Relaxed structures: P-4m2 CdZnTe2(001) [zincblende (100)] on P-3m1 BaMg2P2(10-11)

8 cells of CdZnTe2(001) on 4 of BaMg2P2(10-11), with [100] along [1-210]; the film is strained by −1.8% and −4.5% in the plane and +3.7% along its normal. The learned potential PET-MAD placed the film on the substrate, for up to three pairs of terminations. DFT then relaxed up to 6 Å on each side of the interface, with the rest of the substrate held and the rest of the film rigid, and the same atoms of each slab alone.

The interface (28 Ba, 32 Cd, 56 Mg, 56 P, 64 Te and 32 Zn atoms), relaxed in r2SCAN+rVV10:
268
Lattice="-8.7 0 0 0 -16.9263 0 0 0 61.44" pbc="T T F"
Mg -4.349 -13.741 6.857
Mg 0 -13.741 6.857
Mg -6.524 -5.278 6.857
Mg -2.175 -5.278 6.857
P -6.523 -12.518 7.251
P -2.173 -12.518 7.251
P -8.698 -4.054 7.251
P -4.348 -4.054 7.251
Ba -8.697 -10.03 7.359
Ba -4.348 -10.03 7.359
Ba -6.522 -1.567 7.359
Ba -2.172 -1.567 7.359
P -4.35 -16.107 7.7
P 0 -16.107 7.7
P -6.525 -7.644 7.7
P -2.175 -7.644 7.7
Mg -6.524 -14.935 8.524
Mg -2.174 -14.935 8.524
Mg -8.699 -6.472 8.524
Mg -4.349 -6.472 8.524
Mg -6.525 -12.075 9.838
Mg -2.175 -12.075 9.838
Mg -4.35 -3.612 9.838
Mg 0 -3.612 9.838
P -4.351 -10.827 10.592
P 0 -10.827 10.592
P -6.526 -2.363 10.592
P -2.175 -2.363 10.592
Ba -4.35 -16.855 10.844
Ba 0 -16.855 10.844
Ba -6.525 -8.392 10.844
Ba -2.175 -8.392 10.844
P -6.526 -14.4 11.057
P -2.176 -14.4 11.057
P -4.351 -5.937 11.057
P -0.001 -5.937 11.057
Mg -4.35 -13.168 11.801
Mg 0 -13.168 11.801
Mg -6.525 -4.705 11.801
Mg -2.175 -4.705 11.801
Mg -4.35 -10.387 13.224
Mg 0 -10.387 13.224
Mg -6.525 -1.924 13.224
Mg -2.175 -1.924 13.224
P -6.525 -9.149 14.01
P -2.175 -9.149 14.01
P -4.35 -0.685 14.01
P 0 -0.685 14.01
Ba -6.525 -15.171 14.199
Ba -2.175 -15.171 14.199
Ba -4.35 -6.708 14.199
Ba 0 -6.708 14.199
P -4.35 -12.73 14.388
P 0 -12.73 14.388
P -6.525 -4.267 14.388
P -2.175 -4.267 14.388
Mg -6.525 -11.491 15.175
Mg -2.175 -11.491 15.175
Mg -4.35 -3.028 15.175
Mg 0 -3.028 15.175
Mg -6.525 -8.71 16.597
Mg -2.175 -8.71 16.597
Mg -4.35 -0.247 16.597
Mg 0 -0.247 16.597
P -6.525 -15.935 17.384
P -2.175 -15.935 17.384
P -4.35 -7.472 17.384
P 0 -7.472 17.384
Ba -4.35 -13.494 17.573
Ba 0 -13.494 17.573
Ba -6.525 -5.031 17.573
Ba -2.175 -5.031 17.573
P -6.525 -11.053 17.762
P -2.175 -11.053 17.762
P -4.35 -2.59 17.762
P 0 -2.59 17.762
Mg -4.35 -9.814 18.548
Mg 0 -9.814 18.548
Mg -6.525 -1.351 18.548
Mg -2.175 -1.351 18.548
Mg -6.525 -15.496 19.97
Mg -2.175 -15.496 19.97
Mg -4.35 -7.033 19.97
Mg 0 -7.033 19.97
P -4.35 -14.258 20.757
P 0 -14.258 20.757
P -6.525 -5.795 20.757
P -2.175 -5.795 20.757
Ba -6.525 -11.817 20.946
Ba -2.175 -11.817 20.946
Ba -4.35 -3.354 20.946
Ba 0 -3.354 20.946
P -4.35 -9.376 21.135
P 0 -9.376 21.135
P -6.525 -0.913 21.135
P -2.175 -0.913 21.135
Mg -4.35 -16.601 21.922
Mg 0 -16.601 21.922
Mg -6.525 -8.138 21.922
Mg -2.175 -8.138 21.922
Mg -4.35 -13.819 23.344
Mg 0 -13.819 23.344
Mg -6.525 -5.356 23.344
Mg -2.175 -5.356 23.344
P -6.512 -12.568 24.051
P -2.194 -12.598 24.143
P -8.681 -4.136 24.144
P -4.364 -4.105 24.051
Ba -4.358 -10.117 24.327
Ba -0.008 -10.12 24.293
Ba -6.517 -1.652 24.328
Ba -2.167 -1.655 24.294
P -4.355 -16.171 24.547
P -0.004 -16.179 24.529
P -6.521 -7.707 24.547
P -2.172 -7.716 24.528
Mg -2.171 -14.968 25.259
Mg -6.543 -14.932 25.262
Mg -4.332 -6.469 25.261
Mg -0.005 -6.504 25.259
Mg -6.608 -12.128 26.577
Mg -4.269 -3.665 26.577
Mg -2.122 -12.07 26.686
Mg -0.053 -3.607 26.687
P -8.687 -10.831 27.366
P -2.188 -2.367 27.366
P -4.39 -10.933 27.543
P -6.486 -2.47 27.544
P -6.621 -14.458 27.755
P -4.256 -5.996 27.754
P -2.174 -14.421 27.868
Ba -6.596 -8.462 27.875
Ba -2.226 -8.477 27.924
P -0.002 -5.958 27.87
Ba -8.649 -0.014 27.931
Ba -4.278 0 27.885
Mg -4.473 -13.37 28.413
Mg -6.403 -4.908 28.416
Mg -8.616 -13.063 28.542
Mg -2.261 -4.6 28.542
Zn -4.772 -10.847 29.875
Zn -6.113 -2.384 29.877
Zn -1.8 -14.665 30.181
Zn -0.388 -6.207 30.18
Te -5.089 -8.56 31.032
Te -5.818 -0.093 31.031
Te -0.702 -8.582 31.075
Te -1.502 -0.118 31.072
Te -5.162 -13.073 31.179
Te -0.96 -12.425 31.179
Te -5.714 -4.608 31.18
Te -1.22 -3.963 31.179
Cd -7.47 -12.892 32.835
Cd -2.902 -8.577 32.825
Cd -3.406 -4.423 32.839
Cd -8.003 -0.118 32.826
Cd -7.218 -8.689 32.866
Cd -3.686 -0.218 32.864
Cd -3.086 -12.836 33.022
Cd -7.791 -4.378 33.02
Te -7.632 -14.974 34.68
Te -3.282 -15.032 34.698
Te -7.58 -10.769 34.683
Te -3.24 -10.653 34.702
Te -7.619 -6.573 34.698
Te -3.268 -6.509 34.681
Te -3.32 -2.298 34.682
Te -7.661 -2.194 34.702
Zn -5.45 -14.962 36.184
Zn -1.1 -14.962 36.184
Zn -5.45 -10.731 36.184
Zn -1.1 -10.731 36.184
Zn -5.45 -6.499 36.184
Zn -1.1 -6.499 36.184
Zn -5.45 -2.268 36.184
Zn -1.1 -2.268 36.184
Te -5.45 -12.846 37.73
Te -1.1 -12.846 37.73
Te -5.45 -8.614 37.73
Te -1.1 -8.614 37.73
Te -5.45 -4.383 37.73
Te -1.1 -4.383 37.73
Te -5.45 -0.151 37.73
Te -1.1 -0.151 37.73
Cd -7.625 -12.839 39.487
Cd -3.275 -12.839 39.487
Cd -7.625 -8.607 39.487
Cd -3.275 -8.607 39.487
Cd -7.625 -4.376 39.487
Cd -3.275 -4.376 39.487
Cd -7.625 -0.144 39.487
Cd -3.275 -0.144 39.487
Te -7.626 -14.957 41.312
Te -3.276 -14.957 41.312
Te -7.626 -10.725 41.312
Te -3.276 -10.725 41.312
Te -7.626 -6.494 41.312
Te -3.276 -6.494 41.312
Te -7.626 -2.262 41.312
Te -3.276 -2.262 41.312
Zn -5.45 -14.962 42.8
Zn -1.1 -14.962 42.8
Zn -5.45 -10.731 42.8
Zn -1.1 -10.731 42.8
Zn -5.45 -6.499 42.8
Zn -1.1 -6.499 42.8
Zn -5.45 -2.268 42.8
Zn -1.1 -2.268 42.8
Te -5.45 -12.846 44.345
Te -1.1 -12.846 44.345
Te -5.45 -8.614 44.345
Te -1.1 -8.614 44.345
Te -5.45 -4.383 44.345
Te -1.1 -4.383 44.345
Te -5.45 -0.151 44.345
Te -1.1 -0.151 44.345
Cd -7.625 -12.839 46.102
Cd -3.275 -12.839 46.102
Cd -7.625 -8.607 46.102
Cd -3.275 -8.607 46.102
Cd -7.625 -4.376 46.102
Cd -3.275 -4.376 46.102
Cd -7.625 -0.144 46.102
Cd -3.275 -0.144 46.102
Te -7.626 -14.957 47.927
Te -3.276 -14.957 47.927
Te -7.626 -10.725 47.927
Te -3.276 -10.725 47.927
Te -7.626 -6.494 47.927
Te -3.276 -6.494 47.927
Te -7.626 -2.262 47.927
Te -3.276 -2.262 47.927
Zn -5.45 -14.962 49.415
Zn -1.1 -14.962 49.415
Zn -5.45 -10.731 49.415
Zn -1.1 -10.731 49.415
Zn -5.45 -6.499 49.415
Zn -1.1 -6.499 49.415
Zn -5.45 -2.268 49.415
Zn -1.1 -2.268 49.415
Te -5.448 -12.856 50.95
Te -1.101 -12.836 50.949
Te -5.451 -8.604 50.949
Te -1.098 -8.624 50.95
Te -5.448 -4.393 50.95
Te -1.101 -4.373 50.949
Te -1.098 -0.161 50.95
Te -5.451 -0.141 50.949
Cd -7.624 -12.837 52.721
Cd -3.273 -12.838 52.724
Cd -7.623 -8.607 52.724
Cd -3.274 -8.606 52.721
Cd -7.624 -4.374 52.721
Cd -3.273 -4.375 52.724
Cd -7.623 -0.143 52.724
Cd -3.274 -0.143 52.721
Te -7.899 -14.954 54.593
Zn -5.455 -14.951 54.608
Te -3.01 -14.957 54.594
Te -7.36 -10.726 54.594
Te -3.549 -10.723 54.593
Zn -1.105 -10.719 54.608
Te -7.899 -6.491 54.593
Zn -5.455 -6.488 54.608
Te -3.01 -6.494 54.594
Te -7.36 -2.263 54.594
Te -3.549 -2.259 54.593
Zn -1.105 -2.256 54.608

The strained slab of P-4m2 CdZnTe2(001) [zincblende (100)] alone (32 Cd, 64 Te and 32 Zn atoms), relaxed in r2SCAN+rVV10:
128
Lattice="-8.7 0 0 0 -16.9263 0 0 0 38.4" pbc="T T F"
Te -5.45 -16.769 7.441
Zn -1.1 -14.969 7.403
Te -5.45 -13.167 7.439
Te -1.1 -12.539 7.441
Zn -5.451 -10.737 7.404
Te -1.1 -8.934 7.44
Te -5.451 -8.308 7.441
Zn -1.101 -6.504 7.404
Te -5.45 -4.702 7.439
Te -1.101 -4.074 7.441
Zn -5.451 -2.272 7.403
Te -1.099 -0.472 7.439
Cd -7.624 -12.856 9.243
Cd -3.275 -12.856 9.245
Cd -7.625 -8.624 9.245
Cd -3.275 -8.623 9.244
Cd -7.625 -4.391 9.243
Cd -3.275 -4.391 9.245
Cd -7.625 -0.16 9.245
Cd -3.274 -0.161 9.243
Te -7.643 -14.97 11.072
Te -3.269 -14.972 11.072
Te -7.619 -10.74 11.072
Te -3.293 -10.74 11.072
Te -7.643 -6.507 11.072
Te -3.269 -6.507 11.072
Te -7.619 -2.276 11.072
Te -3.293 -2.275 11.072
Zn -5.456 -14.972 12.559
Zn -1.106 -14.972 12.559
Zn -5.456 -10.741 12.559
Zn -1.106 -10.741 12.559
Zn -5.456 -6.509 12.559
Zn -1.106 -6.509 12.559
Zn -5.456 -2.278 12.559
Zn -1.106 -2.278 12.559
Te -5.457 -12.856 14.105
Te -1.107 -12.856 14.105
Te -5.457 -8.624 14.105
Te -1.107 -8.624 14.105
Te -5.457 -4.393 14.105
Te -1.107 -4.393 14.105
Te -5.457 -0.161 14.105
Te -1.107 -0.161 14.105
Cd -7.632 -12.849 15.862
Cd -3.282 -12.849 15.862
Cd -7.632 -8.617 15.862
Cd -3.282 -8.617 15.862
Cd -7.632 -4.386 15.862
Cd -3.282 -4.386 15.862
Cd -7.632 -0.154 15.862
Cd -3.282 -0.154 15.862
Te -7.632 -14.967 17.687
Te -3.282 -14.967 17.687
Te -7.632 -10.736 17.687
Te -3.282 -10.736 17.687
Te -7.632 -6.504 17.687
Te -3.282 -6.504 17.687
Te -7.632 -2.272 17.687
Te -3.282 -2.272 17.687
Zn -5.456 -14.972 19.175
Zn -1.106 -14.972 19.175
Zn -5.456 -10.741 19.175
Zn -1.106 -10.741 19.175
Zn -5.456 -6.509 19.175
Zn -1.106 -6.509 19.175
Zn -5.456 -2.278 19.175
Zn -1.106 -2.278 19.175
Te -5.457 -12.856 20.72
Te -1.107 -12.856 20.72
Te -5.457 -8.624 20.72
Te -1.107 -8.624 20.72
Te -5.457 -4.393 20.72
Te -1.107 -4.393 20.72
Te -5.457 -0.161 20.72
Te -1.107 -0.161 20.72
Cd -7.632 -12.849 22.478
Cd -3.282 -12.849 22.478
Cd -7.632 -8.617 22.478
Cd -3.282 -8.617 22.478
Cd -7.632 -4.386 22.478
Cd -3.282 -4.386 22.478
Cd -7.632 -0.154 22.478
Cd -3.282 -0.154 22.478
Te -7.632 -14.967 24.302
Te -3.282 -14.967 24.302
Te -7.632 -10.736 24.302
Te -3.282 -10.736 24.302
Te -7.632 -6.504 24.302
Te -3.282 -6.504 24.302
Te -7.632 -2.272 24.302
Te -3.282 -2.272 24.302
Zn -5.456 -14.972 25.79
Zn -1.106 -14.972 25.79
Zn -5.456 -10.741 25.79
Zn -1.106 -10.741 25.79
Zn -5.456 -6.509 25.79
Zn -1.106 -6.509 25.79
Zn -5.456 -2.278 25.79
Zn -1.106 -2.278 25.79
Te -5.455 -12.866 27.325
Te -1.107 -12.846 27.324
Te -5.457 -8.614 27.324
Te -1.105 -8.634 27.325
Te -5.455 -4.403 27.325
Te -1.107 -4.383 27.324
Te -5.457 -0.151 27.324
Te -1.105 -0.171 27.325
Cd -7.63 -12.847 29.096
Cd -3.279 -12.848 29.099
Cd -7.629 -8.617 29.099
Cd -3.28 -8.616 29.096
Cd -7.63 -4.384 29.096
Cd -3.279 -4.385 29.099
Cd -7.629 -0.153 29.099
Cd -3.28 -0.153 29.096
Te -7.905 -14.964 30.968
Zn -5.461 -14.961 30.983
Te -3.017 -14.967 30.969
Te -7.367 -10.736 30.969
Te -3.555 -10.733 30.968
Zn -1.111 -10.729 30.983
Te -7.905 -6.501 30.968
Zn -5.461 -6.498 30.983
Te -3.017 -6.504 30.969
Te -7.367 -2.273 30.969
Te -3.555 -2.269 30.968
Zn -1.111 -2.266 30.983
